Relaxed surfaces of Sc5Mo2 (I4/mmm)

Miller indices refer to the conventional cell with roughly a = 3.2 Å, c = 28.6 Å. A slab's termination, or an adsorbate's site, needn't be the most stable one. Unless it was free, the lattice is the bulk crystal's, which may come from another functional.

A (001) slab (2 Mo and 5 Sc atoms), relaxed in PBEsol with the first 3 atoms held:
7
Lattice="3.1874 0 0 0 3.1874 0 0 0 26.7895" pbc="T T F"
Mo 0 0 10.597
Sc 1.594 1.594 12.364
Sc 0 0 14.832
Sc 0 0 7.509
Mo 1.594 1.594 9.198
Sc 1.594 1.594 17.103
Sc 0 0 19.241

A (110) slab (10 Mo and 25 Sc atoms), relaxed in PBEsol:
35
Lattice="4.5077 0 0 -2.2538 14.3582 0 0 0 23.9154" pbc="T T F"
Sc 0 4.819 7.415
Sc 2.254 9.539 7.415
Sc 0 0 7.483
Sc 2.254 2.325 7.518
Sc 0 12.033 7.518
Mo 2.254 6.553 7.616
Mo 0 7.805 7.616
Sc 2.254 0 9.598
Sc 0 2.292 9.615
Sc 2.254 12.066 9.615
Sc 2.254 4.675 9.698
Mo 0 6.467 9.735
Mo 2.254 7.892 9.735
Sc 0 9.683 9.698
Sc 0 0 11.958
Sc 2.254 2.229 11.958
Sc 0 4.709 11.958
Mo 2.254 6.481 11.958
Mo 0 7.878 11.958
Sc 2.254 9.649 11.958
Sc 0 12.129 11.958
Sc 2.254 4.675 14.217
Mo 0 6.467 14.181
Mo 2.254 7.892 14.181
Sc 0 9.683 14.217
Sc 2.254 0 14.318
Sc 0 2.292 14.3
Sc 2.254 12.066 14.3
Mo 2.254 6.553 16.299
Mo 0 7.805 16.299
Sc 0 0 16.433
Sc 2.254 2.325 16.397
Sc 0 12.033 16.397
Sc 0 4.819 16.501
Sc 2.254 9.539 16.501

A (105) slab (8 Mo and 20 Sc atoms), relaxed in PBEsol:
28
Lattice="3.1874 0 0 -1.5937 16.4212 0 0 0 25.3243" pbc="T T F"
Mo 1.594 2.074 7.889
Sc 1.594 16.139 8.051
Sc 0 13.132 8.159
Sc 1.594 10.379 8.48
Sc 0 7.631 8.81
Sc 1.594 4.758 8.889
Mo 0 2.418 9.694
Mo 1.594 0.347 10.312
Sc 1.594 14.409 10.674
Sc 0 11.461 10.883
Sc 1.594 8.735 11.262
Sc 0 5.896 11.404
Sc 1.594 3.106 11.942
Mo 0 0.708 12.361
Mo 0 15.121 12.963
Sc 1.594 12.723 13.383
Sc 0 9.932 13.92
Sc 1.594 7.093 14.062
Sc 0 4.367 14.441
Sc 1.594 1.419 14.651
Mo 1.594 15.482 15.012
Mo 0 13.41 15.631
Sc 1.594 11.071 16.435
Sc 0 8.197 16.515
Sc 1.594 5.449 16.844
Sc 0 2.696 17.165
Sc 0 16.111 17.273
Mo 1.594 13.755 17.435

A (107) slab (10 Mo and 25 Sc atoms), relaxed in PBEsol:
35
Lattice="3.1874 0 0 -1.5937 18.1828 0 0 0 25.7285" pbc="T T F"
Sc 1.594 0.665 7.498
Sc 0 3.619 7.617
Sc 1.594 6.541 7.703
Sc 0 9.377 7.91
Mo 1.594 16.628 8.009
Sc 1.594 12.417 8.278
Mo 0 14.779 8.307
Sc 0 1.756 10.113
Sc 1.594 4.507 10.115
Sc 0 7.305 10.234
Sc 0 17.144 10.299
Mo 1.594 14.783 10.401
Sc 1.594 10.307 10.598
Mo 0 12.693 10.63
Mo 1.594 12.671 12.734
Sc 0 5.258 12.752
Sc 0 15.058 12.754
Sc 1.594 2.538 12.864
Sc 1.594 8.2 12.974
Mo 0 10.588 12.995
Sc 1.594 18.001 12.977
Mo 1.594 10.566 15.098
Sc 0 12.951 15.131
Mo 0 8.476 15.328
Sc 1.594 6.114 15.43
Sc 1.594 15.953 15.494
Sc 1.594 0.569 15.613
Sc 0 3.319 15.616
Mo 1.594 8.48 17.421
Sc 0 10.842 17.45
Mo 0 6.63 17.72
Sc 1.594 13.881 17.818
Sc 0 16.717 18.026
Sc 0 1.456 18.112
Sc 1.594 4.411 18.231

A (118) slab (12 Mo and 30 Sc atoms), relaxed in PBEsol:
42
Lattice="4.5077 0 0 2.2538 16.9539 0 0 0 27.0568" pbc="T T F"
Sc 4.508 4.498 7.599
Sc 4.508 1.042 8.062
Sc 2.254 14.754 8.643
Mo 2.254 5.744 8.722
Sc 2.254 2.973 9.346
Mo 4.508 6.778 9.409
Sc 2.254 11.588 9.453
Sc 4.508 16.636 9.852
Sc 2.254 8.291 10.189
Mo 4.508 4.419 10.377
Sc 4.508 13.476 10.584
Sc 4.508 1.674 11.188
Mo 2.254 5.587 11.202
Sc 4.508 10.297 11.376
Sc 2.254 15.3 11.659
Mo 2.254 3.156 12.221
Sc 4.508 7.065 12.197
Sc 2.254 12.188 12.488
Sc 2.254 0.427 13.036
Mo 4.508 4.284 13.006
Sc 2.254 9.059 13.335
Sc 4.508 14.062 13.722
Sc 2.254 5.74 14.02
Mo 4.508 1.884 14.051
Sc 4.508 10.933 14.569
Mo 2.254 3.012 14.836
Sc 2.254 16.056 14.86
Sc 4.508 7.821 15.398
Sc 2.254 12.824 15.681
Mo 2.254 0.581 15.855
Sc 4.508 4.494 15.868
Sc 2.254 9.645 16.472
Mo 4.508 1.748 16.68
Sc 4.508 14.83 16.867
Sc 2.254 6.485 17.205
Sc 4.508 11.533 17.604
Mo 2.254 16.343 17.648
Sc 2.254 3.194 17.711
Mo 2.254 0.423 18.334
Sc 4.508 8.367 18.413
Sc 4.508 5.125 18.994
Sc 4.508 1.67 19.458

A (3 1 10) slab (22 Mo and 55 Sc atoms), relaxed in PBEsol:
77
Lattice="10.0795 0 0 0 15.217 0 0 0 25.8189" pbc="T T F"
Mo 0.059 10.58 7.835
Sc 2.149 12.505 7.897
Sc 4.082 0.074 8.099
Sc 6.127 2.529 8.281
Sc 8.182 5.003 8.477
Sc 0.176 7.714 8.527
Mo 7.098 10.797 8.72
Sc 9.077 12.924 8.746
Sc 1.024 0.408 8.776
Sc 3.061 2.89 9.002
Mo 1.963 9.752 9.022
Sc 5.103 5.337 9.206
Sc 7.108 7.991 9.353
Mo 4.024 11.285 9.494
Sc 6.032 13.281 9.681
Sc 8.089 0.773 9.91
Mo 9.103 9.996 9.944
Sc 0.029 3.284 10.118
Sc 2.067 5.776 10.299
Sc 4.024 8.367 10.325
Mo 1.032 11.727 10.37
Sc 3.051 13.755 10.608
Sc 5.061 1.181 10.758
Mo 6.073 10.359 10.832
Sc 7.092 3.631 10.98
Sc 9.098 6.193 11.104
Mo 8.055 12.053 11.274
Sc 1.048 8.695 11.458
Sc 10.075 14.084 11.514
Sc 2.01 1.545 11.635
Mo 3.046 10.749 11.774
Sc 4.044 3.976 11.891
Sc 6.016 6.52 11.981
Mo 5.028 12.419 12.202
Sc 8.073 9.03 12.391
Sc 7.053 14.466 12.502
Sc 9.067 1.853 12.723
Mo 10.077 11.119 12.705
Sc 1.008 4.34 12.909
Sc 3.029 6.826 13.096
Mo 2.019 12.778 13.114
Sc 5.043 9.43 13.317
Sc 4.022 14.867 13.427
Mo 7.067 11.478 13.617
Sc 6.079 2.16 13.838
Sc 8.051 4.703 13.928
Mo 9.05 13.148 14.045
Sc 0.006 7.134 14.184
Sc 2.02 9.812 14.305
Sc 0.967 15.201 14.36
Mo 4.041 11.843 14.545
Sc 2.998 2.487 14.715
Sc 5.003 5.049 14.839
Mo 6.022 13.537 14.987
Sc 7.034 7.498 15.061
Sc 9.044 10.141 15.211
Mo 0.984 12.169 15.449
Sc 8.071 0.312 15.494
Sc 10.029 2.903 15.52
Sc 1.987 5.396 15.701
Sc 4.007 7.907 15.909
Mo 2.993 13.901 15.875
Sc 6.063 10.615 16.138
Mo 8.071 12.611 16.324
Sc 4.987 0.689 16.466
Sc 6.993 3.342 16.613
Sc 9.034 5.789 16.817
Mo 0.052 14.144 16.797
Sc 0.992 8.272 17.043
Sc 3.018 10.973 17.073
Mo 4.997 13.099 17.099
Sc 1.84 0.966 17.292
Sc 3.914 3.677 17.342
Sc 5.968 6.151 17.538
Sc 8.013 8.605 17.72
Sc 9.946 11.392 17.922
Mo 1.957 13.316 17.984

A (325) slab (24 Mo and 60 Sc atoms), relaxed in PBEsol:
84
Lattice="11.4924 0 0 -0.442 14.5273 0 0 0 25.158" pbc="T T F"
Sc 1.361 10.073 7.646
Mo 10.715 8.218 7.768
Sc 3.566 12.612 7.807
Sc 6.162 0.47 7.873
Sc 8.386 2.769 7.942
Sc 10.73 5.336 7.963
Mo 1.335 7.149 8.285
Mo 3.507 8.556 8.496
Sc 5.795 10.308 8.471
Sc 7.972 12.906 8.567
Sc 10.647 0.708 8.657
Sc 3.645 5.548 8.728
Sc 1.448 3.068 8.766
Mo 5.698 7.369 9.098
Mo 7.871 8.575 9.303
Sc 10.098 10.412 9.292
Sc 0.836 12.901 9.421
Sc 3.534 0.692 9.562
Sc 5.724 3.063 9.614
Sc 7.891 5.568 9.568
Mo 10.209 7.304 9.92
Mo 0.882 8.843 10.125
Sc 3.089 10.712 10.216
Sc 5.343 13.118 10.237
Sc 7.985 0.926 10.293
Sc 10.182 3.314 10.311
Sc 0.98 5.63 10.597
Mo 3.117 7.542 10.777
Mo 5.313 9.022 10.972
Sc 7.539 10.817 11.06
Sc 9.731 13.305 11.105
Sc 0.901 1.101 11.187
Sc 3.156 3.37 11.358
Sc 5.312 5.834 11.438
Mo 7.506 7.644 11.592
Mo 9.703 9.088 11.813
Sc 0.382 10.927 11.934
Sc 2.65 13.434 12.05
Sc 5.305 1.172 12.154
Sc 7.498 3.524 12.19
Sc 9.708 5.945 12.305
Mo 0.449 7.8 12.483
Mo 2.645 9.282 12.675
Sc 4.879 11.137 12.853
Sc 9.723 1.384 13.004
Sc 7.088 13.559 12.968
Sc 0.444 3.648 13.108
Sc 2.712 6.155 13.224
Mo 4.884 7.995 13.345
Mo 7.08 9.438 13.566
Sc 9.275 11.249 13.72
Sc -0.062 13.713 13.8
Sc 2.635 1.455 13.971
Sc 4.856 3.778 14.053
Sc 7.047 6.266 14.098
Mo 9.274 8.061 14.186
Mo -0.023 9.54 14.381
Sc 2.114 11.453 14.561
Sc 4.405 13.769 14.847
Sc 7.043 1.63 14.865
Sc 9.243 3.965 14.921
Sc 0.005 6.37 14.942
Mo 2.212 8.239 15.033
Mo 4.378 9.779 15.238
Sc 8.862 14.02 15.544
Sc 0.002 1.863 15.596
Sc 6.695 11.514 15.59
Sc 2.258 4.181 15.737
Sc 4.489 6.67 15.866
Mo 6.715 8.508 15.855
Mo 8.889 9.714 16.06
Sc 10.942 11.534 16.43
Sc 1.647 14.015 16.392
Sc 4.381 1.847 16.501
Sc 6.614 4.176 16.591
Sc 8.791 6.775 16.687
Mo 11.08 8.526 16.662
Mo 1.759 9.933 16.873
Sc 3.857 11.747 17.195
Sc 6.2 14.313 17.216
Sc 8.867 2.085 17.285
Sc 11.021 4.471 17.351
Mo 3.871 8.865 17.39
Sc 1.733 7.009 17.512

A (103) slab (16 Mo and 40 Sc atoms), relaxed in PBEsol with the first 18 atoms held:
56
Lattice="3.1874 0 0 0 30.2666 0 0 0 26.9967" pbc="T T F"
Sc 0 3.473 11.966
Sc 1.594 8.639 12.006
Sc 1.594 18.607 11.966
Sc 0 23.772 12.006
Sc 1.594 0.628 12.698
Sc 0 15.761 12.698
Mo 0 6.459 12.96
Mo 1.594 21.593 12.96
Sc 1.594 13.119 13.498
Sc 0 28.253 13.498
Mo 1.594 4.646 14.036
Mo 0 19.779 14.036
Sc 0 10.478 14.298
Sc 1.594 25.611 14.298
Sc 0 2.466 14.99
Sc 1.594 7.632 15.031
Sc 1.594 17.6 14.99
Sc 0 22.765 15.031
Sc 0 0.305 7.633
Sc 1.594 27.829 8.166
Mo 1.594 6.871 8.276
Mo 0 21.967 8.283
Sc 0 12.744 8.385
Sc 1.594 9.823 8.806
Sc 0 24.869 8.805
Sc 0 4.557 8.883
Sc 1.594 19.679 8.96
Sc 0 16.649 9.607
Sc 1.594 1.704 9.815
Mo 0 7.539 9.967
Mo 1.594 22.661 9.975
Sc 0 29.285 10.411
Sc 1.594 14.086 10.616
Mo 1.594 5.636 11.011
Mo 0 20.772 11.033
Sc 0 11.369 11.124
Sc 1.594 26.524 11.072
Sc 0 14.847 15.925
Sc 1.594 30.003 15.873
Mo 0 5.469 15.986
Mo 1.594 20.6 15.964
Sc 0 27.286 16.381
Sc 1.594 12.086 16.585
Mo 1.594 3.567 17.03
Mo 0 18.71 17.022
Sc 0 9.402 17.182
Sc 1.594 24.723 17.39
Sc 0 21.693 18.037
Sc 1.594 6.548 18.114
Sc 0 1.282 18.19
Sc 1.594 16.503 18.191
Sc 1.594 28.628 18.611
Mo 0 4.235 18.72
Mo 1.594 19.405 18.713
Sc 0 13.543 18.83
Sc 1.594 10.8 19.363

A (318) slab (22 Mo and 55 Sc atoms), relaxed in PBEsol:
77
Lattice="10.0795 0 0 3.0239 14.9135 0 0 0 25.9326" pbc="T T F"
Sc 3.18 10.231 7.563
Sc 5.117 12.866 7.9
Sc 4.089 0.45 8.24
Mo 8.043 8.418 8.273
Sc 10.048 10.472 8.356
Mo 3.027 7.481 8.527
Sc 6.171 2.891 8.573
Sc 12.125 13.111 8.582
Sc 8.271 5.581 8.862
Sc 1.053 0.729 8.987
Mo 4.964 8.801 9.019
Sc 3.081 3.274 9.308
Mo 10.019 7.616 9.358
Sc 7.045 10.77 9.388
Sc 5.075 5.839 9.67
Sc 9.069 13.434 9.717
Mo 2.044 9.234 9.897
Sc 8.079 1.02 10.094
Sc 4.08 11.196 10.332
Mo 7.11 7.749 10.362
Sc 10.115 3.497 10.465
Sc 6.077 13.813 10.633
Sc 2.015 6.14 10.693
Mo 9.076 9.455 10.867
Sc 5.076 1.356 10.967
Sc 11.074 11.472 11.222
Sc 7.083 3.852 11.301
Mo 4.029 8.105 11.251
Sc 3.03 14.115 11.525
Sc 9.127 6.376 11.782
Mo 6.038 9.72 11.849
Sc 2.027 1.631 11.908
Mo 11.079 8.434 12.229
Sc 4.02 4.103 12.264
Sc 8.065 11.73 12.273
Sc 10.073 14.369 12.594
Sc 6.041 6.654 12.7
Mo 3.018 10.056 12.747
Sc 9.072 1.907 12.966
Mo 8.069 8.673 13.186
Sc 5.046 12.074 13.233
Sc 1.015 4.359 13.339
Sc 3.023 6.999 13.659
Mo 10.088 10.295 13.704
Sc 7.068 14.626 13.669
Sc 6.037 2.183 14.024
Mo 5.05 9.009 14.084
Sc 12.04 12.352 14.151
Sc 8.058 4.613 14.407
Sc 4.004 14.877 14.631
Sc 10.093 7.256 14.71
Mo 7.059 10.624 14.681
Sc 2.987 2.459 14.965
Mo 2.012 9.273 15.066
Sc 9.072 12.589 15.24
Sc 5.011 4.915 15.3
Sc 8.029 0.318 15.467
Sc 7.007 7.533 15.6
Mo 3.977 10.979 15.571
Sc 10.064 2.795 15.838
Mo 9.043 9.494 16.036
Sc 2.018 5.294 16.215
Sc 6.013 12.889 16.263
Sc 4.042 7.959 16.545
Sc 4.982 0.541 16.625
Mo 11.148 11.112 16.575
Sc 7.01 3.086 16.945
Mo 6.123 9.927 16.914
Sc 2.816 13.148 17.07
Sc 1.893 0.924 17.36
Sc 9.042 5.618 17.351
Mo 8.061 11.247 17.405
Sc 11.119 8.257 17.576
Sc 3.975 3.364 17.693
Mo 3.045 10.31 17.659
Sc 5.971 5.863 18.032
Sc 7.908 8.497 18.369

A (1 0 23) slab (18 Mo and 45 Sc atoms), relaxed in PBEsol with the first 35 atoms held:
63
Lattice="3.1874 0 0 -1.5937 39.3671 0 0 0 29.4581" pbc="T T F"
Mo 0 16.507 12.103
Sc 1.594 31.911 12.1
Sc 1.594 11.411 12.201
Sc 0 37.184 12.455
Sc 0 23.591 12.708
Sc 0 3.091 12.809
Mo 1.594 18.494 12.807
Mo 0 13.539 13.265
Sc 1.594 28.943 13.263
Sc 1.594 8.443 13.364
Sc 0 34.216 13.617
Sc 0 20.623 13.87
Sc 0 0.123 13.972
Mo 1.594 15.527 13.969
Mo 0 10.571 14.428
Sc 1.594 25.975 14.425
Sc 1.594 5.475 14.527
Sc 0 31.249 14.78
Sc 0 17.655 15.033
Mo 1.594 12.559 15.132
Sc 1.594 36.522 15.134
Mo 0 7.603 15.59
Sc 1.594 23.007 15.588
Sc 1.594 2.507 15.689
Sc 0 28.281 15.942
Sc 0 14.687 16.195
Mo 1.594 9.591 16.294
Sc 1.594 33.554 16.297
Mo 0 4.636 16.753
Sc 1.594 20.039 16.75
Sc 0 38.907 16.852
Sc 0 25.313 17.105
Sc 0 11.719 17.358
Mo 1.594 6.623 17.457
Sc 1.594 30.587 17.459
Sc 0 4.441 7.653
Sc 0 1.527 8.7
Sc 1.594 6.796 9.001
Sc 1.594 37.904 9.882
Sc 1.594 17.441 9.966
Sc 1.594 3.795 10.131
Sc 0 9.079 10.531
Mo 0 19.55 11.002
Sc 1.594 14.402 11.095
Sc 1.594 34.919 11.052
Sc 1.594 0.792 11.274
Sc 0 6.116 11.615
Mo 1.594 21.332 11.689
Mo 0 1.652 17.923
Sc 0 35.911 17.867
Sc 0 22.336 18.234
Sc 0 8.719 18.455
Sc 1.594 27.623 18.567
Mo 1.594 3.643 18.652
Mo 1.594 38.015 18.976
Sc 0 33.039 19.243
Sc 0 5.735 19.63
Sc 1.594 24.679 19.592
Mo 1.594 0.633 19.792
Mo 1.594 35.204 20.088
Sc 0 2.725 20.8
Mo 0 36.975 20.774
Sc 1.594 39.027 21.882
